Relaxed crystal structures

Mn6AlVO16 (Fmmm), relaxed in r2SCAN+U:
{"group": "Fmmm", "cell": {"a": 12.468, "b": 12.45, "c": 5.723}, "sites": [["Al", "4a", 0, 0, 0], ["V", "4b", 0, 0, 0.5], ["Mn", "8c", 0, 0.25, 0.25], ["Mn", "8d", 0.25, 0, 0.25], ["Mn", "8e", 0.25, 0.25, 0], ["O", "8g", 0.1517, 0, 0], ["O", "8g", 0.3472, 0, 0], ["O", "16m", 0, 0.0972, 0.2573], ["O", "16o", 0.0976, 0.2478, 0], ["O", "16k", 0.25, 0.1524, 0.25]]}

FeVO3 (P-1), relaxed in r2SCAN+U:
{"group": "P-1", "cell": {"a": 3.077, "b": 5.998, "c": 6.381, "alpha": 103.57, "beta": 103.84, "gamma": 91.43}, "sites": [["Fe", "2i", 0.0857, 0.2952, 0.1858], ["V", "2i", 0.3471, 0.1817, 0.6816], ["O", "2i", 0.1654, 0.609, 0.3252], ["O", "2i", 0.1723, 0.0609, 0.3485], ["O", "2i", 0.4938, 0.2417, 0.008]]}

Cu2NiV2O8 (C2/m), relaxed in r2SCAN+U:
{"group": "C2/m", "cell": {"a": 10.803, "b": 5.769, "c": 5.602, "beta": 124.76}, "sites": [["Ni", "2a", 0, 0, 0], ["Cu", "4e", 0.25, 0.25, 0], ["V", "4i", 0.3647, 0, 0.6198], ["O", "4i", 0.2357, 0, 0.2175], ["O", "4i", 0.2663, 0, 0.7814], ["O", "8j", 0.9732, 0.2644, 0.7305]]}

KCu2FeV2O9 (Cmcm), relaxed in r2SCAN+U:
{"group": "Cmcm", "cell": {"a": 5.717, "b": 10.963, "c": 14.394}, "sites": [["K", "4c", 0, 0.1542, 0.25], ["Fe", "4a", 0, 0, 0], ["Cu", "8d", 0.25, 0.25, 0], ["V", "8f", 0, 0.4713, 0.1276], ["O", "8f", 0, 0.1603, 0.9523], ["O", "8f", 0, 0.3289, 0.0778], ["O", "16h", 0.2593, 0.0503, 0.0967], ["O", "4c", 0, 0.4496, 0.25]]}

LiAgVO4 (Imma), relaxed in r2SCAN:
{"group": "Imma", "cell": {"a": 5.949, "b": 6.12, "c": 8.843}, "sites": [["Ag", "4a", 0, 0, 0], ["Li", "4d", 0.25, 0.25, 0.75], ["V", "4e", 0, 0.25, 0.3924], ["O", "8h", 0, 0.0251, 0.2852], ["O", "8i", 0.2542, 0.25, -0.0097]]}

Cu2Mg3MnV4O16 (C2/m), relaxed in r2SCAN+U:
{"group": "C2/m", "cell": {"a": 10.576, "b": 5.918, "c": 11.321, "beta": 125.23}, "sites": [["Mn", "2a", 0, 0, 0], ["Cu", "4e", 0.25, 0.25, 0], ["Mg", "2c", 0, 0, 0.5], ["Mg", "4f", 0.25, 0.25, 0.5], ["V", "4i", 0.3843, 0, 0.3152], ["V", "4i", 0.3597, 0, 0.8091], ["O", "4i", 0.252, 0, 0.1171], ["O", "4i", 0.2563, 0, 0.8873], ["O", "8j", 0.9725, 0.2709, 0.8656], ["O", "4i", 0.2351, 0, 0.6129], ["O", "4i", 0.2745, 0, 0.3808], ["O", "8j", 0.9984, 0.2673, 0.3752]]}

Cu2MnIn2V4O16 (C2/m), relaxed in r2SCAN+U:
{"group": "C2/m", "cell": {"a": 10.371, "b": 6.188, "c": 11.532, "beta": 125.11}, "sites": [["Mn", "2a", 0, 0, 0], ["Cu", "4e", 0.25, 0.25, 0], ["In", "4f", 0.25, 0.25, 0.5], ["V", "4i", 0.3755, 0, 0.3055], ["V", "4i", 0.3566, 0, 0.8138], ["O", "4i", 0.248, 0, 0.1116], ["O", "4i", 0.2493, 0, 0.8895], ["O", "8j", 0.9687, 0.2776, 0.8693], ["O", "4i", 0.2429, 0, 0.6222], ["O", "4i", 0.2629, 0, 0.378], ["O", "8j", -0.0092, 0.2852, 0.3628]]}

Cu2Mg2CdNiV4O16 (C2/m), relaxed in r2SCAN+U:
{"group": "C2/m", "cell": {"a": 10.676, "b": 5.954, "c": 11.359, "beta": 125.31}, "sites": [["Ni", "2a", 0, 0, 0], ["Cu", "4e", 0.25, 0.25, 0], ["Cd", "2c", 0, 0, 0.5], ["Mg", "4f", 0.25, 0.25, 0.5], ["V", "4i", 0.3785, 0, 0.3077], ["V", "4i", 0.3685, 0, 0.8159], ["O", "4i", 0.2415, 0, 0.1091], ["O", "4i", 0.2591, 0, 0.8861], ["O", "8j", 0.9771, 0.2679, 0.8725], ["O", "4i", 0.2516, 0, 0.6201], ["O", "4i", 0.2789, 0, 0.3834], ["O", "8j", 0.9963, 0.2765, 0.3642]]}

NaCu2Mg2CrV4O16 (C2/m), relaxed in r2SCAN:
{"group": "C2/m", "cell": {"a": 10.564, "b": 5.896, "c": 11.371, "beta": 125.56}, "sites": [["Cr", "2a", 0, 0, 0], ["Cu", "4e", 0.25, 0.25, 0], ["Na", "2c", 0, 0, 0.5], ["Mg", "4f", 0.25, 0.25, 0.5], ["V", "4i", 0.3777, 0, 0.3102], ["V", "4i", 0.3682, 0, 0.8145], ["O", "4i", 0.2313, 0, 0.1027], ["O", "4i", 0.2594, 0, 0.8841], ["O", "8j", 0.9782, 0.2575, 0.8755], ["O", "4i", 0.2559, 0, 0.6268], ["O", "4i", 0.2762, 0, 0.3857], ["O", "8j", 0.9938, 0.277, 0.3622]]}

Cu2Zn3NiV4O16 (C2/m), relaxed in r2SCAN+U:
{"group": "C2/m", "cell": {"a": 10.529, "b": 5.856, "c": 11.378, "beta": 125.51}, "sites": [["Ni", "2a", 0, 0, 0], ["Cu", "4e", 0.25, 0.25, 0], ["Zn", "2c", 0, 0, 0.5], ["Zn", "4f", 0.25, 0.25, 0.5], ["V", "4i", 0.3785, 0, 0.311], ["V", "4i", 0.3638, 0, 0.8127], ["O", "4i", 0.2438, 0, 0.1118], ["O", "4i", 0.2578, 0, 0.8865], ["O", "8j", 0.9761, 0.2666, 0.8702], ["O", "4i", 0.2385, 0, 0.6147], ["O", "4i", 0.2716, 0, 0.3792], ["O", "8j", 0.9943, 0.2662, 0.372]]}
